Relaxed structures: SnS2

A uniaxial stress strained SnS2 along [1-100]. Positive strain is tensile. The atoms and the rest of the lattice relaxed, so that the only stress is the imposed one.

SnS2 (R-3m), relaxed in optB88-vdW (SIESTA):
{"group": "R-3m", "cell": {"a": 3.754, "c": 51.894}, "sites": [["S", "6c", 0, 0, 0.1405], ["S", "6c", 0, 0, 0.2509], ["S", "6c", 0, 0, 0.3623], ["Sn", "3a", 0, 0, 0], ["Sn", "6c", 0, 0, 0.4448]]}

SnS2 (R-3m), +1.5% uniaxial strain along [1-100], relaxed in r2SCAN+D3(BJ) (our DFT code):
{"group": "C2/m", "cell": {"a": 6.433, "b": 3.647, "c": 17.921, "beta": 97.0}, "sites": [["S", "4i", 0.1374, 0, 0.4154], ["S", "4i", 0.139, 0.5, 0.9182], ["S", "4i", 0.2484, 0.5, 0.2519], ["Sn", "2a", 0, 0, 0], ["Sn", "4i", 0.0571, 0.5, 0.6664]]}

SnS2 (R-3m), +1.5% uniaxial strain along [1-100], relaxed in rVV10 (our DFT code):
{"group": "C2/m", "cell": {"a": 6.577, "b": 3.729, "c": 17.583, "beta": 97.31}, "sites": [["S", "4i", 0.1377, 0.5, 0.915], ["S", "4i", 0.1389, 0, 0.4193], ["S", "4i", 0.2478, 0.5, 0.2492], ["Sn", "2a", 0, 0, 0], ["Sn", "4i", 0.0567, 0.5, 0.6657]]}

SnS2 (R-3m), +1.5% uniaxial strain along [1-100], relaxed in HSE06+D3(BJ) (our DFT code):
{"group": "C2/m", "cell": {"a": 6.37, "b": 3.612, "c": 17.297, "beta": 97.18}, "sites": [["S", "4i", 0.1381, 0, 0.4179], ["S", "4i", 0.1384, 0.5, 0.9159], ["S", "4i", 0.2472, 0.5, 0.2497], ["Sn", "2a", 0, 0, 0], ["Sn", "4i", 0.0574, 0.5, 0.6662]]}

SnS2 (R-3m), +1.5% uniaxial strain along [1-100], relaxed in optB88-vdW (SIESTA):
{"group": "C2/m", "cell": {"a": 6.599, "b": 3.743, "c": 17.324, "beta": 97.43}, "sites": [["S", "4i", 0.1374, 0.5, 0.9128], ["S", "4i", 0.1396, 0, 0.4218], ["S", "4i", 0.2462, 0.5, 0.2474], ["Sn", "2a", 0, 0, 0], ["Sn", "4i", 0.0571, 0.5, 0.6653]]}

SnS2 (R-3m), +3% uniaxial strain along [1-100], relaxed in r2SCAN+D3(BJ) (our DFT code):
{"group": "C2/m", "cell": {"a": 6.528, "b": 3.636, "c": 17.841, "beta": 97.25}, "sites": [["S", "4i", 0.1361, 0, 0.4154], ["S", "4i", 0.1383, 0.5, 0.9182], ["S", "4i", 0.2465, 0.5, 0.2519], ["Sn", "2a", 0, 0, 0], ["Sn", "4i", 0.0587, 0.5, 0.6663]]}

SnS2 (R-3m), +3% uniaxial strain along [1-100], relaxed in rVV10 (our DFT code):
{"group": "C2/m", "cell": {"a": 6.674, "b": 3.718, "c": 17.487, "beta": 97.59}, "sites": [["S", "4i", 0.1368, 0.5, 0.9149], ["S", "4i", 0.1384, 0, 0.4195], ["S", "4i", 0.2468, 0.5, 0.2493], ["Sn", "2a", 0, 0, 0], ["Sn", "4i", 0.0575, 0.5, 0.6655]]}

SnS2 (R-3m), +3% uniaxial strain along [1-100], relaxed in HSE06+D3(BJ) (our DFT code):
{"group": "C2/m", "cell": {"a": 6.464, "b": 3.602, "c": 17.221, "beta": 97.43}, "sites": [["S", "4i", 0.1376, 0, 0.4179], ["S", "4i", 0.1378, 0.5, 0.916], ["S", "4i", 0.2459, 0.5, 0.2498], ["Sn", "2a", 0, 0, 0], ["Sn", "4i", 0.0582, 0.5, 0.6661]]}

SnS2 (R-3m), +3% uniaxial strain along [1-100], relaxed in optB88-vdW (SIESTA):
{"group": "C2/m", "cell": {"a": 6.697, "b": 3.733, "c": 17.214, "beta": 97.75}, "sites": [["S", "4i", 0.1368, 0.5, 0.9127], ["S", "4i", 0.1387, 0, 0.4223], ["S", "4i", 0.2438, 0.5, 0.2475], ["Sn", "2a", 0, 0, 0], ["Sn", "4i", 0.0589, 0.5, 0.6649]]}

SnS2 (R-3m), +4.5% uniaxial strain along [1-100], relaxed in r2SCAN+D3(BJ) (our DFT code):
{"group": "C2/m", "cell": {"a": 6.623, "b": 3.627, "c": 17.757, "beta": 97.49}, "sites": [["S", "4i", 0.1355, 0, 0.4155], ["S", "4i", 0.1374, 0.5, 0.9182], ["S", "4i", 0.2461, 0.5, 0.252], ["Sn", "2a", 0, 0, 0], ["Sn", "4i", 0.0593, 0.5, 0.6662]]}

SnS2 (R-3m), +4.5% uniaxial strain along [1-100], relaxed in rVV10 (our DFT code):
{"group": "C2/m", "cell": {"a": 6.771, "b": 3.71, "c": 17.385, "beta": 97.86}, "sites": [["S", "4i", 0.1356, 0.5, 0.9147], ["S", "4i", 0.1385, 0, 0.4199], ["S", "4i", 0.247, 0.5, 0.2493], ["Sn", "2a", 0, 0, 0], ["Sn", "4i", 0.0574, 0.5, 0.6653]]}

SnS2 (R-3m), +4.5% uniaxial strain along [1-100], relaxed in HSE06+D3(BJ) (our DFT code):
{"group": "C2/m", "cell": {"a": 6.559, "b": 3.593, "c": 17.141, "beta": 97.69}, "sites": [["S", "4i", 0.137, 0.5, 0.916], ["S", "4i", 0.137, 0, 0.4179], ["S", "4i", 0.2452, 0.5, 0.25], ["Sn", "2a", 0, 0, 0], ["Sn", "4i", 0.059, 0.5, 0.666]]}

SnS2 (R-3m), +4.5% uniaxial strain along [1-100], relaxed in optB88-vdW (SIESTA):
{"group": "C2/m", "cell": {"a": 6.794, "b": 3.726, "c": 17.097, "beta": 98.01}, "sites": [["S", "4i", 0.136, 0.5, 0.9125], ["S", "4i", 0.139, 0, 0.4226], ["S", "4i", 0.2434, 0.5, 0.2474], ["Sn", "2a", 0, 0, 0], ["Sn", "4i", 0.059, 0.5, 0.6648]]}

SnS2 (R-3m), +4.5% uniaxial strain along [1-100], other dimensions held, relaxed in r2SCAN+D3(BJ) (our DFT code):
{"group": "C2/m", "cell": {"a": 6.623, "b": 3.659, "c": 18.004, "beta": 97.04}, "sites": [["S", "4i", 0.1361, 0, 0.4141], ["S", "4i", 0.1389, 0.5, 0.9196], ["S", "4i", 0.2495, 0, 0.7466], ["Sn", "2a", 0, 0, 0], ["Sn", "4i", 0.0567, 0.5, 0.6662]]}

SnS2 (R-3m), +4.5% uniaxial strain along [1-100], other dimensions held, relaxed in rVV10 (our DFT code):
{"group": "C2/m", "cell": {"a": 6.771, "b": 3.741, "c": 17.686, "beta": 97.33}, "sites": [["S", "4i", 0.1371, 0.5, 0.9163], ["S", "4i", 0.1391, 0, 0.4182], ["S", "4i", 0.2481, 0, 0.7491], ["Sn", "2a", 0, 0, 0], ["Sn", "4i", 0.0546, 0.5, 0.6654]]}

SnS2 (R-3m), +4.5% uniaxial strain along [1-100], other dimensions held, relaxed in HSE06+D3(BJ) (our DFT code):
{"group": "C2/m", "cell": {"a": 6.559, "b": 3.624, "c": 17.373, "beta": 97.23}, "sites": [["S", "4i", 0.136, 0, 0.4165], ["S", "4i", 0.1384, 0.5, 0.9173], ["S", "4i", 0.248, 0.5, 0.2512], ["Sn", "2a", 0, 0, 0], ["Sn", "4i", 0.0581, 0.5, 0.6661]]}

SnS2 (R-3m), +4.5% uniaxial strain along [1-100], other dimensions held, relaxed in optB88-vdW (SIESTA):
{"group": "C2/m", "cell": {"a": 6.794, "b": 3.754, "c": 17.447, "beta": 97.46}, "sites": [["S", "4i", 0.1375, 0.5, 0.9143], ["S", "4i", 0.1379, 0, 0.4206], ["S", "4i", 0.2469, 0.5, 0.2492], ["Sn", "2a", 0, 0, 0], ["Sn", "4i", 0.0578, 0.5, 0.665]]}
